Relaxed structures: F-43m CuI(110) on P42/mnm TiO2(110)

3 cells of CuI(110) on 4 of TiO2(110), with [001] along [001]; the film is strained by +2.2% and −1.2% in the plane and +0.1% along its normal. The learned potential PET-MAD placed the film on the substrate, for up to three pairs of terminations. DFT then relaxed up to 6 Å on each side of the interface, with the rest of the substrate held and the rest of the film rigid, and the same atoms of each slab alone.

The interface (27 Cu, 27 I, 96 O and 48 Ti atoms), relaxed in r2SCAN+rVV10:
198
Lattice="5.9148 0 0 0 12.9754 0 0 0 51.2" pbc="T T F"
O 0.01 6.484 6.625
O 2.968 6.484 6.625
O 0.01 12.972 6.625
O 2.968 12.972 6.625
Ti 1.497 0.003 7.686
Ti 4.454 0.003 7.686
Ti 1.497 6.491 7.686
Ti 4.454 6.491 7.686
O 1.484 2.026 7.753
O 4.441 2.026 7.753
O 1.485 4.46 7.758
O 4.442 4.46 7.758
O 1.484 8.514 7.753
O 4.441 8.514 7.753
O 1.485 10.948 7.758
O 4.442 10.948 7.758
Ti 0.004 3.245 8.08
Ti 2.961 3.245 8.08
Ti 0.004 9.732 8.08
Ti 2.961 9.732 8.08
O 0 0.003 9.163
O 2.958 0.003 9.163
O 0 6.491 9.163
O 2.958 6.491 9.163
O 0 3.242 9.877
O 2.957 3.242 9.877
O 0 9.73 9.877
O 2.957 9.73 9.877
Ti 0.012 -0.001 11.015
Ti 2.969 -0.001 11.015
Ti 0.012 6.487 11.015
Ti 2.969 6.487 11.015
O 1.478 1.298 11.124
O 4.436 1.298 11.124
O 1.478 5.187 11.124
O 4.435 5.187 11.124
O 1.478 7.786 11.124
O 4.436 7.786 11.124
O 1.478 11.675 11.124
O 4.435 11.675 11.124
Ti 1.478 3.243 11.236
Ti 4.436 3.243 11.236
Ti 1.478 9.731 11.236
Ti 4.436 9.731 11.236
O 0 3.244 12.411
O 2.957 3.244 12.411
O 0 9.732 12.411
O 2.957 9.732 12.411
O 0 0 13.116
O 2.957 0 13.116
O 0 6.488 13.116
O 2.957 6.488 13.116
Ti 1.479 0 14.385
Ti 4.436 0 14.385
O 1.479 1.974 14.385
O 4.436 1.974 14.385
Ti 0 3.244 14.385
Ti 2.957 3.244 14.385
O 1.479 4.514 14.385
O 4.436 4.514 14.385
Ti 1.479 6.488 14.385
Ti 4.436 6.488 14.385
O 1.479 8.462 14.385
O 4.436 8.462 14.385
Ti 0 9.732 14.385
Ti 2.957 9.732 14.385
O 1.479 11.001 14.385
O 4.436 11.001 14.385
O 0 0 15.655
O 2.957 0 15.655
O 0 6.488 15.655
O 2.957 6.488 15.655
O 0 3.244 16.359
O 2.957 3.244 16.359
O 0 9.732 16.359
O 2.957 9.732 16.359
Ti 0 0 17.629
Ti 2.957 0 17.629
O 1.479 1.27 17.629
O 4.436 1.27 17.629
Ti 1.479 3.244 17.629
Ti 4.436 3.244 17.629
O 1.479 5.218 17.629
O 4.436 5.218 17.629
Ti 0 6.488 17.629
Ti 2.957 6.488 17.629
O 1.479 7.758 17.629
O 4.436 7.758 17.629
Ti 1.479 9.732 17.629
Ti 4.436 9.732 17.629
O 1.479 11.705 17.629
O 4.436 11.705 17.629
O 0 3.244 18.899
O 2.957 3.244 18.899
O 0 9.732 18.899
O 2.957 9.732 18.899
O 0 0 19.603
O 2.957 0 19.603
O 0 6.488 19.603
O 2.957 6.488 19.603
Ti 1.479 0.025 20.8
Ti 4.437 0.025 20.8
Ti 1.476 6.514 20.788
Ti 4.438 6.513 20.794
O 4.436 1.949 20.88
O 1.479 1.95 20.875
Ti 0.003 3.264 20.948
O 1.48 4.534 20.88
O 4.436 4.536 20.886
O 1.48 8.444 20.878
O 4.435 8.441 20.884
Ti 0.003 9.756 20.948
O 1.478 11.028 20.877
O 4.438 11.028 20.881
Ti 2.958 3.26 20.965
Ti 2.957 9.754 20.965
O 0.009 6.49 22.145
O 2.947 6.489 22.131
O 0.005 0.005 22.18
O 2.954 0.001 22.171
O 0.006 3.227 22.835
O 2.952 3.218 22.847
O 0.007 9.746 22.836
O 2.952 9.759 22.847
Ti 2.955 6.485 23.929
Ti 0.001 0.008 23.985
Ti 5.913 6.487 23.958
Ti 2.961 12.964 23.973
Ti 4.464 3.258 24.238
O 1.482 5.269 24.239
O 4.432 5.258 24.169
O 1.483 7.703 24.241
O 4.43 7.714 24.17
Ti 4.465 9.713 24.237
O 1.488 1.224 24.317
O 4.435 1.226 24.286
Ti 1.488 3.251 24.295
Ti 1.487 9.721 24.294
O 1.487 11.748 24.315
O 4.436 11.747 24.284
O 0.001 3.314 25.341
O 0.001 9.659 25.343
O 2.976 3.365 25.419
O 2.975 9.609 25.419
Cu 3.348 4.13 27.23
Cu 3.347 8.844 27.23
I 4.622 6.487 27.337
I 4.746 1.998 27.82
I 4.745 10.977 27.818
Cu 3.686 0.001 28.847
I 1.803 4.381 29.456
Cu 0.225 6.484 29.47
I 1.803 8.587 29.454
Cu 0.336 2.323 29.836
Cu 0.332 10.642 29.832
I 1.514 12.971 29.98
Cu 3.184 4.403 31.659
I 4.764 6.482 31.705
Cu 3.183 8.559 31.659
Cu 3.389 12.968 31.729
I 4.66 2.243 31.877
I 4.66 10.719 31.876
Cu 0.332 2.154 33.884
I 1.786 4.317 33.884
Cu 0.332 6.479 33.884
I 1.786 8.642 33.884
Cu 0.332 10.804 33.884
I 1.786 12.967 33.884
I 4.744 2.154 36.003
Cu 3.289 4.317 36.003
I 4.744 6.479 36.003
Cu 3.289 8.642 36.003
I 4.744 10.804 36.003
Cu 3.289 12.967 36.003
Cu 0.332 2.154 38.121
I 1.786 4.317 38.121
Cu 0.332 6.479 38.121
I 1.786 8.642 38.121
Cu 0.332 10.804 38.121
I 1.786 12.967 38.121
I 4.699 2.162 40.198
I 4.699 6.487 40.198
I 4.699 10.813 40.198
Cu 3.258 4.324 40.306
Cu 3.258 8.649 40.306
Cu 3.258 12.974 40.306
I 1.656 0.008 42.316
I 1.656 4.333 42.316
I 1.656 8.658 42.316
Cu 0.087 2.171 42.443
Cu 0.087 6.496 42.443
Cu 0.087 10.821 42.443
Cu 3.936 0.007 43.482
Cu 3.936 4.332 43.482
Cu 3.936 8.657 43.482
I 4.684 2.17 44.618
I 4.684 6.495 44.618
I 4.684 10.82 44.618

The strained slab of F-43m CuI(110) alone (27 Cu and 27 I atoms), relaxed in r2SCAN+rVV10:
54
Lattice="5.9148 0 0 0 12.9754 0 0 0 30.24" pbc="T T F"
I 4.604 2.409 6.542
I 4.599 6.736 6.543
I 4.598 11.045 6.539
Cu 3.94 0.269 7.737
Cu 3.923 4.603 7.747
Cu 3.925 8.926 7.776
Cu 0.008 1.901 8.644
Cu 0.004 6.23 8.646
Cu 0.009 10.562 8.645
I 1.594 4.2 8.779
I 1.59 8.523 8.784
I 1.605 12.851 8.774
Cu 3.24 0.013 10.738
Cu 3.243 4.333 10.726
Cu 3.253 8.664 10.723
I 4.671 2.155 10.914
I 4.668 6.478 10.917
I 4.671 10.81 10.916
Cu 0.333 2.141 12.968
I 1.787 4.303 12.968
Cu 0.333 6.466 12.968
I 1.787 8.629 12.968
Cu 0.333 10.791 12.968
I 1.787 12.954 12.968
I 4.745 2.141 15.087
Cu 3.29 4.304 15.086
I 4.745 6.466 15.087
Cu 3.29 8.629 15.086
I 4.745 10.791 15.087
Cu 3.29 12.954 15.086
Cu 0.333 2.141 17.205
I 1.787 4.303 17.205
Cu 0.333 6.466 17.205
I 1.787 8.629 17.205
Cu 0.333 10.791 17.205
I 1.787 12.954 17.205
I 4.699 2.149 19.282
I 4.699 6.474 19.282
I 4.699 10.799 19.282
Cu 3.259 4.311 19.39
Cu 3.259 8.636 19.39
Cu 3.259 12.961 19.39
I 1.657 4.32 21.4
I 1.657 8.645 21.4
I 1.657 12.97 21.4
Cu 0.088 2.157 21.527
Cu 0.088 6.482 21.527
Cu 0.088 10.807 21.527
Cu 3.937 4.319 22.566
Cu 3.937 8.644 22.566
Cu 3.937 12.969 22.566
I 4.685 2.156 23.701
I 4.685 6.481 23.701
I 4.685 10.807 23.701
